Relaxed structures: Ti4Ga2CN

In Ti4Ga2CN, one Ti atom in 16 (next to 3 C) was replaced by V or Pb. All runs used one cell of 32 atoms, in which the atoms and the lattice relaxed.

Ti4Ga2CN (P-3m1), relaxed in r2SCAN:
{"group": "P-3m1", "cell": {"a": 3.04, "c": 13.243}, "sites": [["C", "1a", 0, 0, 0], ["Ga", "2d", "1/3", "2/3", 0.2517], ["N", "1b", 0, 0, 0.5], ["Ti", "2d", "1/3", "2/3", 0.5853], ["Ti", "2d", "1/3", "2/3", 0.9131]]}

V substituting for Ti (next to 3 C) in Ti4Ga2CN (P-3m1), 1 in 16, relaxed in r2SCAN:
{"group": "P3m1", "cell": {"a": 6.05, "c": 13.234}, "sites": [["C", "1b", "1/3", "2/3", 0.0009], ["C", "3d", 0.3294, 0.1647, 0.002], ["Ga", "1a", 0, 0, 0.7486], ["Ga", "1c", "2/3", "1/3", 0.252], ["Ga", "3d", 0.161, 0.3221, 0.2493], ["Ga", "3d", 0.5006, 0.0012, 0.7489], ["N", "1b", "1/3", "2/3", 0.499], ["N", "3d", 0.334, 0.167, 0.4997], ["Ti", "1a", 0, 0, 0.4149], ["Ti", "1c", "2/3", "1/3", 0.5853], ["Ti", "1c", "2/3", "1/3", 0.9153], ["Ti", "3d", 0.0006, 0.5003, 0.0889], ["Ti", "3d", 0.1665, 0.3331, 0.9136], ["Ti", "3d", 0.1669, 0.3339, 0.5857], ["Ti", "3d", 0.5, 0, 0.4126], ["V", "1a", 0, 0, 0.0819]]}

V substituting for Ti (next to 3 C) in Ti4Ga2CN (P-3m1), 1 in 16, relaxed in PBEsol:
{"group": "P3m1", "cell": {"a": 6.012, "c": 13.154}, "sites": [["C", "1b", "1/3", "2/3", 0.0009], ["C", "3d", 0.3295, 0.1648, 0.0021], ["Ga", "1a", 0, 0, 0.7486], ["Ga", "1c", "2/3", "1/3", 0.252], ["Ga", "3d", 0.1615, 0.3231, 0.2494], ["Ga", "3d", 0.5005, 0.0011, 0.7488], ["N", "1b", "1/3", "2/3", 0.499], ["N", "3d", 0.3339, 0.1669, 0.4995], ["Ti", "1a", 0, 0, 0.4151], ["Ti", "1c", "2/3", "1/3", 0.5847], ["Ti", "1c", "2/3", "1/3", 0.9155], ["Ti", "3d", 0, 0.5, 0.4132], ["Ti", "3d", 0.0007, 0.5003, 0.0889], ["Ti", "3d", 0.1665, 0.333, 0.9137], ["Ti", "3d", 0.1669, 0.3338, 0.5851], ["V", "1a", 0, 0, 0.0821]]}

Pb substituting for Ti (next to 3 C) in Ti4Ga2CN (P-3m1), 1 in 16, relaxed in r2SCAN:
{"group": "P3m1", "cell": {"a": 6.114, "c": 13.442}, "sites": [["C", "1b", "1/3", "2/3", 0.996], ["C", "3d", 0.3468, 0.1734, 0.988], ["Ga", "1a", 0, 0, 0.7467], ["Ga", "1c", "2/3", "1/3", 0.252], ["Ga", "3d", 0.0077, 0.5039, 0.7458], ["Ga", "3d", 0.1873, 0.3746, 0.2622], ["N", "1b", "1/3", "2/3", 0.504], ["N", "3d", 0.3336, 0.1668, 0.5018], ["Pb", "1a", 0, 0, 0.1165], ["Ti", "1a", 0, 0, 0.4164], ["Ti", "1c", "2/3", "1/3", 0.587], ["Ti", "1c", "2/3", "1/3", 0.904], ["Ti", "3d", 0.166, 0.3321, 0.9105], ["Ti", "3d", 0.1661, 0.3322, 0.5853], ["Ti", "3d", 0.5014, 0.0028, 0.4186], ["Ti", "3d", 0.5018, 0.0035, 0.0803]]}

Pb substituting for Ti (next to 3 C) in Ti4Ga2CN (P-3m1), 1 in 16, relaxed in PBEsol:
{"group": "P3m1", "cell": {"a": 6.069, "c": 13.369}, "sites": [["C", "1b", "1/3", "2/3", 0.996], ["C", "3d", 0.3468, 0.1734, 0.9882], ["Ga", "1a", 0, 0, 0.7468], ["Ga", "1c", "2/3", "1/3", 0.2518], ["Ga", "3d", 0.0066, 0.5033, 0.7459], ["Ga", "3d", 0.1858, 0.3716, 0.2623], ["N", "1b", "1/3", "2/3", 0.5037], ["N", "3d", 0.3334, 0.1667, 0.502], ["Pb", "1a", 0, 0, 0.1144], ["Ti", "1a", 0, 0, 0.417], ["Ti", "1c", "2/3", "1/3", 0.5866], ["Ti", "1c", "2/3", "1/3", 0.9042], ["Ti", "3d", 0.1661, 0.3323, 0.585], ["Ti", "3d", 0.1663, 0.3325, 0.9103], ["Ti", "3d", 0.5013, 0.0027, 0.4191], ["Ti", "3d", 0.5015, 0.003, 0.0804]]}
